Relaxed structures: P63/m Si3N4(11-20) on Pm-3m CsAu(110)

2 cells of Si3N4(11-20) on 3 of CsAu(110), with [0001] along [1-10]; the film is strained by +2.5% and −4.0% in the plane and +1.2% along its normal. The learned potential PET-MAD placed the film on the substrate, for up to three pairs of terminations. DFT then relaxed up to 6 Å on each side of the interface, with the rest of the substrate held and the rest of the film rigid, and the same atoms of each slab alone.

The interface (24 Au, 24 Cs, 80 N and 60 Si atoms), relaxed in r2SCAN+rVV10:
188
Lattice="0 5.9535 0 -12.6293 0 0 0 0 57.6" pbc="T T F"
Cs -12.627 2.978 7.283
Cs -8.417 2.978 7.283
Cs -4.208 2.978 7.283
Au -10.528 0.001 7.465
Au -6.318 0.001 7.465
Au -2.108 0.001 7.465
Au -10.528 2.978 10.241
Au -6.319 2.978 10.241
Au -2.109 2.978 10.241
Cs -8.42 0.001 10.337
Cs -4.211 0.001 10.337
Cs -0.001 0.001 10.337
Au -10.524 0 13.258
Au -6.315 0 13.258
Au -2.105 0 13.258
Cs -8.419 2.977 13.258
Cs -4.21 2.977 13.258
Cs 0 2.977 13.258
Cs -8.419 0 16.235
Cs -4.21 0 16.235
Cs 0 0 16.235
Au -10.524 2.977 16.235
Au -6.315 2.977 16.235
Au -2.105 2.977 16.235
Au -10.524 0 19.212
Au -6.315 0 19.212
Au -2.105 0 19.212
Cs -8.419 2.977 19.212
Cs -4.21 2.977 19.212
Cs 0 2.977 19.212
Cs -8.419 0 22.189
Cs -4.21 0 22.189
Cs 0 0 22.189
Au -10.524 2.977 22.189
Au -6.315 2.977 22.189
Au -2.105 2.977 22.189
Cs -4.233 3.27 24.982
Au -6.398 0.086 25.065
Cs -0.057 3.083 25.102
Cs -8.772 2.694 25.313
Au -1.674 0.107 25.572
Au -11.646 0.166 26.096
Au -4.123 0.474 26.651
Au -10.076 0.743 28.046
Cs -7.036 4.28 28.182
Cs -2.797 4.047 28.91
Au -5.068 1.064 29.075
N -9.465 1.068 29.996
N -9.443 4.053 29.994
Cs -0.608 1.181 30.061
Si -9.062 2.587 30.7
Si -9.089 5.51 30.763
N -7.291 2.579 31.03
N -7.292 5.54 31.033
Si -6.325 1.086 31.059
N -3.022 2.564 31.494
N -3.033 5.533 31.484
Si -6.772 4.06 31.748
Si -3.516 1.072 32.163
Si -3.485 4.048 32.184
N -5.283 1.076 32.425
N -9.585 2.528 32.418
Si -11.429 5.488 32.441
N -9.658 5.536 32.425
N -5.257 4.048 32.459
Si -11.033 2.542 33.217
N -11.733 1.065 33.535
N -7.556 4.049 33.53
N -11.711 4.022 33.562
Si -8.473 2.522 33.727
Si -8.592 5.557 33.729
N -7.624 1.046 33.782
N -3.064 1.066 33.915
N -3.08 4.042 33.936
Si -5.903 1.056 34.005
Si -5.784 4.044 34.07
Si -2.649 2.547 34.713
Si -2.654 5.536 34.71
N -5.615 2.547 34.922
N -5.601 5.534 34.922
Si -0.065 1.055 34.966
N -0.946 2.55 34.994
Si -0.067 4.042 34.974
N -0.945 5.525 34.958
N -9.442 2.566 35.213
N -9.372 5.507 35.291
Si -9.897 1.044 36.079
Si -9.917 4.05 36.086
N -11.594 1.06 36.31
N -3.274 2.553 36.333
N -11.606 4.043 36.319
N -3.27 5.533 36.333
Si -4.955 2.553 36.519
Si -4.955 5.529 36.519
N -5.424 1.065 37.312
N -5.424 4.042 37.312
N -9.311 1.06 37.722
N -1.337 1.068 37.692
Si -2.228 2.556 37.685
N -9.311 4.037 37.722
N -1.337 4.045 37.692
Si -2.228 5.532 37.685
Si -12.268 1.067 37.904
Si -12.268 4.043 37.904
Si -8.927 2.549 38.561
Si -8.927 5.526 38.561
N -11.88 2.555 38.742
N -11.88 5.532 38.742
Si -6.338 1.062 38.781
N -7.229 2.551 38.775
Si -6.338 4.039 38.781
N -7.229 5.528 38.775
N -3.145 2.553 39.152
N -3.145 5.53 39.152
Si -3.611 1.065 39.947
Si -3.611 4.041 39.947
N -5.305 1.065 40.153
N -9.575 2.554 40.154
N -5.305 4.041 40.153
N -9.575 5.53 40.154
Si -11.27 2.553 40.362
Si -11.27 5.529 40.362
N -11.739 1.065 41.155
N -11.739 4.042 41.155
N -7.651 1.068 41.535
Si -8.543 2.556 41.528
N -7.651 4.045 41.535
Si -8.543 5.532 41.528
N -2.996 1.06 41.564
N -2.996 4.037 41.564
Si -5.953 1.067 41.747
Si -5.953 4.043 41.747
Si -2.612 2.549 42.404
Si -2.612 5.526 42.404
Si -0.024 1.062 42.623
N -5.565 2.555 42.585
N -0.914 2.551 42.617
Si -0.024 4.039 42.623
N -5.565 5.532 42.585
N -0.914 5.528 42.617
N -9.459 2.553 42.995
N -9.459 5.53 42.995
Si -9.925 1.065 43.79
Si -9.925 4.041 43.79
N -11.62 1.065 43.996
N -3.261 2.554 43.997
N -11.62 4.041 43.996
N -3.261 5.53 43.997
Si -4.957 2.555 44.219
Si -4.957 5.532 44.219
N -5.401 1.066 45.156
N -5.401 4.043 45.156
Si -2.121 2.551 45.301
Si -2.121 5.528 45.301
N -9.318 1.065 45.405
N -1.277 1.063 45.388
N -9.318 4.042 45.405
N -1.277 4.04 45.388
Si -12.176 1.063 45.614
Si -12.176 4.04 45.614
N -11.705 2.552 46.34
Si -9.265 2.554 46.313
N -11.705 5.528 46.34
Si -9.265 5.531 46.313
Si -6.514 1.068 46.623
Si -6.514 4.044 46.623
N -7.442 2.555 46.731
N -3.16 2.551 46.725
N -7.442 5.532 46.731
N -3.16 5.528 46.725
Si -3.965 1.063 47.015
Si -3.965 4.039 47.015
N -5.357 1.068 47.853
N -5.357 4.045 47.853
N -9.709 2.554 47.951
N -9.709 5.531 47.951
Si -11.53 2.553 48.19
Si -11.53 5.529 48.19
N -12.076 1.064 48.652
Si -8.235 2.555 48.739
N -12.076 4.041 48.652
Si -8.235 5.532 48.739
N -7.623 1.067 49.303
N -7.623 4.043 49.303
Si -5.787 1.066 49.699
Si -5.787 4.042 49.699
N -5.389 2.554 50.227
N -5.389 5.531 50.227

The strained slab of P63/m Si3N4(11-20) alone (80 N and 60 Si atoms), relaxed in r2SCAN+rVV10:
140
Lattice="0 5.9535 0 -12.6293 0 0 0 0 33.6" pbc="T T F"
N -9.604 1.156 6.723
N -9.604 4.133 6.724
Si -9.15 2.644 7.216
Si -9.15 5.621 7.217
N -7.362 2.632 7.653
N -7.361 5.609 7.652
Si -6.78 1.144 8.263
N -2.893 2.651 8.337
Si -6.783 4.121 8.268
N -2.893 5.629 8.337
Si -3.459 1.162 8.755
Si -3.459 4.139 8.75
N -5.272 1.149 8.993
N -5.27 4.125 8.989
N -9.637 2.643 9.097
N -9.639 5.62 9.097
Si -11.13 2.642 9.699
Si -11.132 5.619 9.7
N -11.857 1.155 10.158
N -7.539 1.157 10.171
N -11.856 4.13 10.158
N -7.539 4.134 10.169
Si -8.489 2.645 10.347
Si -8.489 5.621 10.347
Si -5.651 1.151 10.641
Si -5.633 4.128 10.64
N -3.361 1.145 10.669
N -3.374 4.121 10.672
Si -2.829 2.634 11.361
Si -2.831 5.61 11.36
Si -0.22 1.149 11.634
N -5.671 2.639 11.566
N -1.083 2.638 11.562
Si -0.22 4.127 11.634
N -5.673 5.616 11.566
N -1.086 5.614 11.562
N -9.451 2.639 11.878
N -9.45 5.613 11.877
Si -9.965 1.149 12.721
Si -9.966 4.126 12.722
N -11.69 1.152 12.928
N -11.691 4.126 12.928
N -3.359 2.638 13.007
N -3.359 5.615 13.007
Si -5.044 2.638 13.167
Si -5.044 5.615 13.167
N -5.513 1.15 13.96
N -5.513 4.127 13.96
N -1.426 1.154 14.34
Si -2.317 2.641 14.333
N -1.426 4.131 14.34
Si -2.317 5.618 14.333
N -9.4 1.146 14.37
N -9.4 4.122 14.37
Si -12.357 1.152 14.552
Si -12.357 4.129 14.552
Si -9.016 2.635 15.209
Si -9.016 5.611 15.209
Si -6.427 1.148 15.428
N -11.969 2.641 15.39
N -7.318 2.636 15.422
Si -6.427 4.125 15.428
N -11.969 5.617 15.39
N -7.318 5.613 15.422
N -3.234 2.638 15.8
N -3.234 5.615 15.8
Si -3.7 1.15 16.595
Si -3.7 4.127 16.595
N -5.394 1.15 16.801
N -9.665 2.639 16.802
N -5.394 4.127 16.801
N -9.665 5.616 16.802
Si -11.359 2.638 17.009
Si -11.359 5.615 17.009
N -11.828 1.15 17.802
N -11.828 4.127 17.802
N -3.085 1.146 18.212
N -7.74 1.154 18.182
Si -8.632 2.641 18.176
N -7.74 4.131 18.182
N -3.085 4.122 18.212
Si -8.632 5.618 18.176
Si -6.042 1.152 18.395
Si -6.042 4.129 18.395
Si -2.701 2.635 19.052
Si -2.701 5.611 19.052
N -5.654 2.641 19.232
N -5.654 5.617 19.232
Si -0.113 1.148 19.271
N -1.003 2.636 19.265
Si -0.113 4.125 19.271
N -1.003 5.613 19.265
N -9.548 2.638 19.643
N -9.548 5.615 19.643
Si -10.014 1.15 20.437
Si -10.014 4.127 20.437
N -11.709 1.15 20.643
N -3.35 2.639 20.645
N -11.709 4.127 20.643
N -3.35 5.616 20.645
Si -5.046 2.641 20.867
Si -5.046 5.617 20.867
N -5.489 1.152 21.804
N -5.489 4.129 21.804
Si -2.21 2.637 21.948
Si -2.21 5.614 21.948
N -1.366 1.149 22.035
N -1.366 4.125 22.035
N -9.407 1.151 22.052
N -9.407 4.127 22.052
Si -12.265 1.149 22.262
Si -12.265 4.125 22.262
N -11.794 2.637 22.987
Si -9.354 2.639 22.96
N -11.794 5.614 22.987
Si -9.354 5.616 22.96
Si -6.603 1.153 23.271
Si -6.603 4.13 23.271
N -7.531 2.641 23.379
N -3.249 2.637 23.372
N -7.531 5.617 23.379
N -3.249 5.614 23.372
Si -4.054 1.148 23.662
Si -4.054 4.125 23.662
N -5.446 1.154 24.501
N -5.446 4.13 24.501
N -9.798 2.64 24.599
N -9.798 5.617 24.599
Si -11.619 2.638 24.838
Si -11.619 5.615 24.838
N -12.165 1.15 25.3
N -12.165 4.127 25.3
Si -8.324 2.641 25.387
Si -8.324 5.618 25.387
N -7.712 1.152 25.951
N -7.712 4.129 25.951
Si -5.876 1.151 26.346
Si -5.876 4.128 26.346
N -5.478 2.639 26.874
N -5.478 5.616 26.874
